LuAuSSe (C2/m)

This crystal was modelled from ScCuSSe (C2/m; itself a constructed crystal) by replacing Sc by Lu, then replacing Cu by Au.

Structure relaxed by PBEsol in the program GPAW. Also run on that structure: the hybrid HSE06 (VASP), TM (VASP) and the hybrid N12-SX (VASP).

Computing times, on virtual CPUs of a shared Intel Xeon server
Method | k-points | One run
PBEsol (GPAW) | 6×4×6 | 3.2 min on 4 CPUs
TM (VASP) | 6×4×6 | not given
HSE06 (VASP) | 4×2×4 | not given
N12-SX (VASP) | 4×2×4 | not given
One run is the wall time to compute the 8-atom cell from scratch, at fixed geometry with those k-points, plus any analysis of its bands, orbitals and charges, which differs between methods.

A machine-learned potential finds that this structure, once disturbed, distorts and gains at least 88 meV per atom. The formation energy's elemental references include the S8 molecule. TM is Tao and Mo's meta-GGA, which comes from an expansion of the density matrix. TM typically makes a semiconductor's gap 1.0 eV too narrow. N12-SX is a screened hybrid of the Minnesota family, on a nonseparable gradient form that was fitted to molecules and solids.

{"space_group": "C2/m (No. 12)", "abc_angstrom": [14.461, 4.014, 6.87], "angles": [90, 114.07, 90], "sites": [["S", "4i", 0.6436, 0, 0.3077], ["Lu", "4i", 0.2607, 0, 0.2754], ["Au", "4i", 0.0585, 0, 0.3754], ["Se", "4i", 0.1346, 0, 0.831]]}

Lu has 3 S at 2.62 to 2.69 and 3 Se at 2.79 to 2.85 Å.

Property | Method and value
Band gap (eV) | PBEsol gives 0.82, HSE06 gives 1.89, TM gives 1.07, N12-SX gives 1.76
Formation energy (eV/atom) | PBEsol gives −1.098
Volume per atom (Å³) | PBEsol gives 22.76
Harmonic-mean electron mass (m_e) | TM gives 0.172
Harmonic-mean hole mass (m_e) | TM gives 0.34

In PBEsol the gap is direct; the valence edge is mainly Se p, Au d and S p. r2SCAN in the program VASP has no result, as it relaxes the crystal to another structure. The machine-learned potential PET-OMat-S+D3(BJ) has no result, as it relaxes the crystal to another structure.